Relaxed structures from a DFT study of the asymmetric 43.1° grain boundary (3 -15 5)/(13 -9 3) (Σ37) in L12 Al3Sc

They can include metastable forms and reference structures, such as a clean host or a free molecule. Learned potentials proposed many of the starting structures, and made any amorphous part.

A form of the boundary (384 Al and 128 Sc atoms), relaxed in r2SCAN:
512
Lattice="12.923 0 -0.0115 -1.2923 20.7976 0.006 0.9243 0.5651 33.3896" pbc="T T T"
Al 0 0 0
Al 6.461 0 0
Al -0.646 10.399 0
Sc 5.815 10.399 0
Sc 9.691 18.674 0.245
Al 3.88 8.274 0.269
Al 10.333 8.264 0.252
Al 3.221 18.659 0.273
Sc 1.937 6.137 0.507
Al 8.407 6.138 0.507
Al 1.286 16.545 0.547
Al 7.753 16.539 0.497
Sc 5.813 14.413 0.745
Al -0.001 4.015 0.75
Al 6.473 4.017 0.764
Al -0.639 14.421 0.768
Al 4.533 1.881 1.019
Sc 10.993 1.896 0.997
Al 3.874 12.286 0.996
Al 10.342 12.283 1.011
Sc 1.932 10.163 1.278
Al 8.395 10.156 1.276
Al 1.3 20.539 1.289
Al 7.763 20.562 1.269
Al -0.001 8.027 1.525
Al 6.466 8.022 1.537
Sc 5.809 18.427 1.517
Al -0.653 18.415 1.583
Al 4.525 5.904 1.793
Sc 10.988 5.901 1.777
Al 3.865 16.303 1.806
Al 10.36 16.317 1.798
Al 2.593 3.77 2.035
Al 9.05 3.786 2.019
Al 8.389 14.139 2.017
Sc 1.931 14.188 2.073
Sc 7.115 1.648 2.277
Al 0.667 1.656 2.281
Al 6.455 12.031 2.283
Al 0.001 12.056 2.301
Al 4.525 9.897 2.532
Sc 10.976 9.921 2.549
Al 10.381 20.311 2.499
Al 3.888 20.301 2.567
Al 2.574 7.775 2.793
Al 9.046 7.786 2.821
Al 8.4 18.17 2.773
Sc 1.936 18.181 2.869
Al 6.463 16.044 3.032
Al 0.644 5.671 3.065
Sc 7.109 5.656 3.066
Al -0.016 16.075 3.134
Al 5.193 3.523 3.307
Al 11.647 3.554 3.296
Al 4.537 13.907 3.253
Sc 10.991 13.942 3.278
Al 9.694 1.449 3.531
Al 2.58 11.801 3.544
Sc 3.265 1.385 3.553
Al 9.047 11.8 3.566
Al 0.632 9.675 3.812
Sc 7.096 9.672 3.843
Al 0.016 20.054 3.841
Al 6.454 20.074 3.807
Al 5.154 7.523 4.098
Al 11.635 7.58 4.074
Al 4.542 17.953 4.085
Al 9.001 15.79 4.151
Sc 10.929 17.922 4.244
Sc 3.197 5.398 4.326
Al 9.68 5.436 4.363
Al 2.542 15.857 4.443
Al 1.325 3.279 4.608
Al 7.797 3.294 4.607
Sc 7.119 13.66 4.597
Al 0.625 13.755 4.68
Sc 12.298 1.197 4.759
Al 5.155 11.531 4.825
Al 11.628 11.596 4.786
Al 9.018 19.927 4.784
Al 5.864 1.138 4.862
Sc 3.229 9.425 5.039
Al 9.679 9.471 5.124
Al 2.618 19.787 5.239
Al 1.253 7.342 5.351
Al 7.707 7.305 5.357
Al 5.145 15.528 5.411
Sc 7.109 17.67 5.373
Al 0.636 17.603 5.546
Al 5.804 5.146 5.612
Sc 12.29 5.211 5.59
Sc 3.258 13.47 5.743
Al 3.975 3 5.804
Al 9.821 13.498 5.834
Al 10.369 3.09 5.864
Al 11.704 15.494 5.865
Al 1.336 11.297 6.013
Sc 8.56 0.818 6.118
Al 2.015 0.888 6.084
Al 7.761 11.249 6.124
Al 5.212 19.673 6.325
Al 11.768 19.772 6.317
Sc 12.219 9.384 6.418
Al 10.337 7.13 6.505
Al 5.704 9.28 6.535
Al 3.787 7.009 6.58
Al 9.216 16.215 6.725
Sc 3.589 17.419 6.722
Al 6.565 2.735 6.999
Al 12.931 2.814 7.046
Sc 8.365 5.063 7.066
Al 12.25 12.933 7.075
Al 5.635 13.089 7.061
Al 9.125 18.956 7.139
Al 11.186 0.763 7.475
Al 1.796 5.239 7.487
Al 3.819 11.087 7.546
Sc 4.571 0.699 7.641
Sc 8.358 8.819 7.642
Al 1.971 8.851 7.61
Al 6.62 15.71 7.63
Al 8.078 13.362 7.703
Al 6.132 6.939 7.778
Al 10.118 11.347 7.817
Al 1.329 18.996 7.769
Al -0.139 7.094 7.875
Sc 1.045 15.585 7.884
Sc 11.596 17.636 7.949
Al 2.453 2.687 7.966
Al 1.86 12.913 7.951
Al 9.139 2.581 8.242
Sc 4.609 4.462 8.189
Al 11.087 4.598 8.287
Al 6.65 18.455 8.302
Al 3.829 14.774 8.487
Sc 10.392 14.513 8.732
Al 6.703 10.96 8.774
Sc 0.972 0.355 8.864
Al 7.412 0.382 8.863
Al 0.48 10.774 8.94
Al 10.235 7.035 9.214
Al 9.148 17.232 9.27
Sc 3.565 7 9.412
Al 2.952 17.275 9.423
Al 6.829 3.144 9.572
Al 0.288 3.087 9.65
Al -0.066 13.489 9.706
Sc 8.783 20.08 9.748
Sc 6.226 13.609 9.754
Al 3.049 9.734 9.852
Al 9.663 9.666 9.885
Al 2.291 20.128 9.946
Al 5.555 16.384 10.027
Al 6.318 5.896 10.128
Al 12.179 16.126 10.188
Al 3.104 2.019 10.333
Sc 12.768 5.8 10.278
Al 8.864 12.492 10.252
Al 12.182 8.634 10.441
Al 5.72 8.656 10.358
Sc 2.466 12.435 10.501
Al 9.474 1.954 10.598
Al 2.429 4.706 10.601
Sc 4.908 19.083 10.573
Al 11.377 19.082 10.568
Sc 8.994 4.765 10.692
Al 1.778 15.23 10.832
Al 8.231 15.216 10.841
Al 5.594 1.048 10.937
Al 12.057 0.972 11.084
Al 4.995 11.402 11.066
Sc 11.466 11.422 11.071
Al 8.226 7.603 11.169
Al 7.488 18.015 11.323
Al 1.733 7.57 11.416
Sc 1.016 18.002 11.35
Sc 4.963 3.814 11.638
Al 4.304 14.223 11.626
Al 10.789 14.166 11.601
Al 11.43 3.762 11.705
Sc 7.559 10.405 11.746
Al 6.868 20.737 11.845
Al 0.391 20.772 11.821
Al 1.106 10.331 11.858
Al 4.351 6.558 12.11
Al 10.764 6.569 12.087
Al 3.641 16.971 12.121
Sc 10.117 16.953 12.058
Sc 1.088 2.747 12.371
Al 7.542 2.763 12.376
Al 0.459 13.105 12.42
Al 6.936 13.144 12.402
Sc 3.706 9.31 12.603
Al 10.149 9.332 12.586
Al 2.992 19.728 12.622
Al 9.467 19.71 12.603
Al 6.962 5.512 12.834
Al -0.2 15.893 12.882
Sc 6.246 15.913 12.857
Al 0.471 5.495 12.961
Al 3.665 1.7 13.129
Al 9.494 12.094 13.11
Sc 10.117 1.678 13.209
Al 3.046 12.072 13.194
Al 6.301 8.278 13.3
Sc 12.714 8.263 13.386
Al 5.578 18.677 13.377
Al 12.044 18.685 13.359
Al 3.032 4.478 13.637
Al 9.491 4.476 13.634
Al 8.85 14.867 13.624
Sc 2.39 14.851 13.66
Al 12.712 0.64 13.884
Sc 6.24 0.652 13.862
Al 5.637 11.037 13.874
Al 12.08 11.033 13.891
Sc 8.858 7.244 14.127
Al 1.721 17.635 14.136
Al 8.186 17.644 14.12
Al 2.4 7.242 14.172
Al 5.617 3.423 14.408
Al 12.082 3.411 14.44
Al 4.975 13.82 14.427
Sc 11.435 13.807 14.412
Al 8.205 10.005 14.613
Sc 1.082 20.411 14.647
Al 1.748 9.995 14.668
Al 7.532 20.392 14.665
Sc 4.994 6.194 14.895
Al 11.433 6.179 14.914
Al 4.316 16.585 14.913
Al 10.771 16.589 14.886
Al 1.741 2.374 15.174
Al 8.184 2.38 15.18
Al 1.1 12.765 15.193
Sc 7.557 12.774 15.178
Al 4.338 8.962 15.414
Al 10.787 8.956 15.412
Al 3.671 19.365 15.415
Sc 10.131 19.36 15.417
Sc 1.106 5.139 15.714
Al 7.567 5.146 15.667
Al 0.447 15.537 15.682
Al 6.903 15.544 15.681
Al 4.327 1.333 15.93
Al 10.136 11.724 15.92
Al 10.781 1.325 15.952
Sc 3.688 11.725 15.96
Al 0.455 7.918 16.186
Al 6.913 7.92 16.158
Al -0.207 18.319 16.17
Sc 6.254 18.312 16.178
Al 3.69 4.097 16.436
Al 9.481 14.497 16.439
Sc 10.143 4.098 16.457
Al 3.038 14.498 16.458
Al 6.909 0.286 16.695
Al 13.37 0.286 16.684
Al 6.263 10.685 16.695
Sc 12.724 10.685 16.684
Al 9.487 6.873 16.933
Sc 2.382 17.272 16.933
Al 3.044 6.873 16.952
Al 8.835 17.273 16.954
Sc 6.271 3.058 17.212
Al 12.733 3.051 17.22
Al 5.613 13.451 17.232
Al 12.07 13.453 17.204
Sc 8.838 9.646 17.43
Al 1.744 20.045 17.438
Al 2.389 9.647 17.47
Al 8.199 20.037 17.461
Al 5.623 5.827 17.709
Al 12.079 5.834 17.708
Al 4.958 16.224 17.723
Sc 11.419 16.231 17.676
Sc 2.394 2.011 17.974
Al 8.854 2.006 17.976
Al 1.739 12.414 17.979
Al 8.188 12.409 17.976
Sc 4.968 8.596 18.213
Al 11.425 8.605 18.197
Al 4.341 18.991 18.211
Al 10.784 18.996 18.216
Al 1.754 4.782 18.504
Al 8.209 4.785 18.477
Al 1.093 15.192 18.477
Sc 7.531 15.176 18.495
Al 4.994 0.979 18.725
Sc 11.443 0.959 18.743
Al 10.777 11.375 18.723
Al 4.32 11.366 18.777
Al 0.444 17.959 18.95
Sc 1.091 7.564 18.978
Al 7.551 7.55 18.963
Al 6.908 17.948 18.982
Al 10.125 14.128 19.218
Al 4.339 3.726 19.27
Al 10.804 3.736 19.254
Sc 3.667 14.126 19.263
Al 0.445 10.338 19.499
Al 6.888 10.334 19.517
Al -0.187 20.73 19.507
Sc 6.285 20.718 19.528
Sc 10.136 6.52 19.731
Al 3.675 6.504 19.766
Al 3.034 16.895 19.757
Al 9.493 16.892 19.754
Al 0.481 2.686 20.031
Al 6.947 2.693 20.013
Sc -0.189 13.107 20.004
Al 6.224 13.092 20.09
Al 9.479 9.298 20.196
Sc 2.409 19.692 20.182
Al 3.031 9.277 20.28
Al 8.86 19.671 20.261
Al 12.054 15.876 20.43
Sc 6.279 5.457 20.533
Al 12.725 5.478 20.509
Al 5.563 15.858 20.556
Al 9.533 1.643 20.768
Al 3.058 1.661 20.787
Al 2.376 12.038 20.804
Sc 8.819 12.061 20.787
Al 5.59 8.226 20.988
Al 12.067 8.266 20.97
Al 4.983 18.608 21.014
Sc 11.437 18.624 21.019
Sc 2.408 4.417 21.333
Al 8.884 4.399 21.269
Al 1.761 14.802 21.303
Al 8.174 14.812 21.281
Al 5.657 0.634 21.546
Al 11.419 11.039 21.532
Al 12.134 0.598 21.569
Sc 4.966 10.966 21.644
Al 1.095 17.608 21.685
Al 8.222 7.147 21.764
Al 1.736 7.204 21.789
Sc 7.562 17.557 21.752
Sc 11.509 3.368 22.04
Al 10.792 13.8 21.975
Al 5.038 3.356 22.068
Al 4.299 13.767 22.221
Sc 1.059 9.949 22.319
Al 7.531 9.969 22.324
Al 0.469 20.398 22.306
Al 4.295 6.154 22.55
Al 6.932 20.322 22.453
Al 10.748 6.141 22.558
Sc 3.531 16.606 22.698
Al 1.148 2.289 22.822
Sc 7.617 2.287 22.817
Al 10.096 16.664 22.789
Al 3.051 19.417 22.792
Sc 10.06 8.936 22.889
Al 0.343 12.736 22.949
Al 6.805 12.714 23.032
Al 3.662 8.878 23.138
Sc -0.243 15.57 23.112
Al 9.421 19.352 23.057
Al 0.346 5.244 23.202
Al 6.207 15.474 23.262
Al 10.235 1.242 23.444
Al 6.97 4.987 23.363
Al 9.476 11.636 23.538
Al 2.862 11.705 23.506
Sc 3.742 1.29 23.642
Sc 6.299 7.761 23.636
Al 12.591 7.881 23.684
Al 12.238 18.283 23.74
Al 5.696 18.227 23.818
Al 9.574 4.096 23.967
Sc 8.96 14.371 23.979
Al 3.378 4.138 24.121
Al 2.29 14.335 24.176
Al 12.046 10.596 24.45
Al 5.113 20.988 24.528
Sc 11.553 21.016 24.526
Al 5.822 10.411 24.617
Sc 2.133 6.857 24.658
Al 8.697 6.597 24.903
Al 5.875 2.916 25.088
Al 1.438 16.772 25.103
Al 3.386 18.789 25.148
Sc 7.916 16.909 25.202
Sc 0.929 3.734 25.441
Al 10.665 8.457 25.439
Al 10.072 18.683 25.425
Sc 11.48 5.785 25.506
Al 12.664 14.276 25.516
Al 11.196 2.374 25.622
Al 2.408 10.023 25.573
Al 6.393 14.431 25.612
Al 4.447 8.009 25.687
Sc 4.167 12.552 25.748
Sc 7.954 20.672 25.749
Al 5.905 5.661 25.76
Al 8.706 10.283 25.844
Al 10.555 12.519 25.78
Al 10.729 16.131 25.903
Al 1.339 20.607 25.916
Al 3.4 2.414 26.251
Al 6.89 8.281 26.329
Al 0.275 8.438 26.315
Sc 4.16 16.307 26.324
Al 12.517 18.557 26.332
Al 5.96 18.636 26.391
Sc 8.936 3.952 26.668
Al 3.309 5.155 26.666
Al 8.738 14.361 26.81
Al 6.821 12.091 26.855
Al 2.189 14.241 26.885
Sc 0.306 11.986 26.972
Al 0.757 1.599 27.074
Al 7.314 1.697 27.065
Al 4.765 10.122 27.267
Al 10.51 20.483 27.306
Sc 3.965 20.553 27.272
Al 11.189 10.074 27.378
Al 0.822 5.876 27.525
Al 2.157 18.281 27.527
Al 2.704 7.873 27.556
Sc 9.267 7.901 27.648
Al 8.55 18.37 27.586
Al 11.89 3.768 27.844
Sc 0.235 16.16 27.8
Al 6.721 16.225 27.778
Sc 5.416 3.7 28.018
Al 7.381 5.842 27.979
Al 11.272 14.028 28.039
Al 4.818 14.065 28.033
Al 9.907 1.584 28.151
Al 2.847 11.9 28.266
Sc 9.297 11.946 28.351
Al 6.661 20.233 28.528
Al 3.507 1.443 28.607
Al 0.897 9.775 28.604
Al 7.37 9.84 28.565
Sc 0.227 20.173 28.631
Al 11.901 7.615 28.71
Sc 5.406 7.711 28.794
Al 4.729 18.076 28.784
Al 11.201 18.092 28.782
Al 9.983 5.513 28.948
Al 2.845 15.935 29.027
Sc 1.596 3.448 29.146
Sc 9.328 15.973 29.064
Al 3.525 5.581 29.239
Al 7.984 3.418 29.305
Al 0.89 13.79 29.317
Al 7.372 13.848 29.292
Al 12.509 1.316 29.55
Sc 5.429 11.699 29.547
Al 6.071 1.296 29.583
Al 11.893 11.695 29.578
Al 3.478 9.571 29.825
Al 9.945 9.57 29.846
Sc 9.26 19.985 29.837
Al 2.832 19.922 29.859
Sc 1.534 7.428 30.113
Al 7.988 7.463 30.137
Al 0.878 17.816 30.094
Al 7.333 17.847 30.083
Al 12.541 5.295 30.256
Sc 5.416 15.714 30.325
Al 11.881 15.699 30.325
Al 6.062 5.326 30.358
Sc 10.589 3.189 30.521
Al 4.125 3.2 30.617
Al 3.479 13.584 30.569
Al 9.952 13.596 30.598
Al 8.637 1.07 30.823
Sc 1.549 11.45 30.841
Al 2.144 1.06 30.891
Al 8 11.473 30.858
Al 6.07 9.34 31.107
Al 12.525 9.314 31.089
Sc 5.41 19.723 31.113
Al 11.858 19.715 31.109
Sc 10.595 7.183 31.317
Al 4.136 7.231 31.373
Al 3.475 17.585 31.371
Al 9.933 17.6 31.355
Al 2.165 5.053 31.592
Al 8.66 5.067 31.585
Sc 1.538 15.47 31.613
Al 8 15.466 31.598
Al 13.179 2.955 31.807
Sc 6.716 2.944 31.873
Al 6.059 13.349 31.853
Al 12.526 13.343 31.865
Al 4.762 0.808 32.121
Al 11.225 0.831 32.101
Al 4.13 11.215 32.114
Sc 10.593 11.207 32.112
Al 2.183 9.087 32.38
Al 8.652 9.084 32.394
Sc 1.532 19.474 32.393
Al 7.992 19.49 32.372
Al 13.164 6.949 32.622
Sc 6.713 6.958 32.645
Al 6.052 17.354 32.626
Al 12.526 17.356 32.64
Al 11.239 4.826 32.843
Al 4.773 4.831 32.893
Al 4.118 15.232 32.883
Sc 10.588 15.233 32.883
Sc 2.834 2.696 33.145
Al 9.304 2.711 33.117
Al 2.192 13.107 33.139
Al 8.645 13.096 33.121
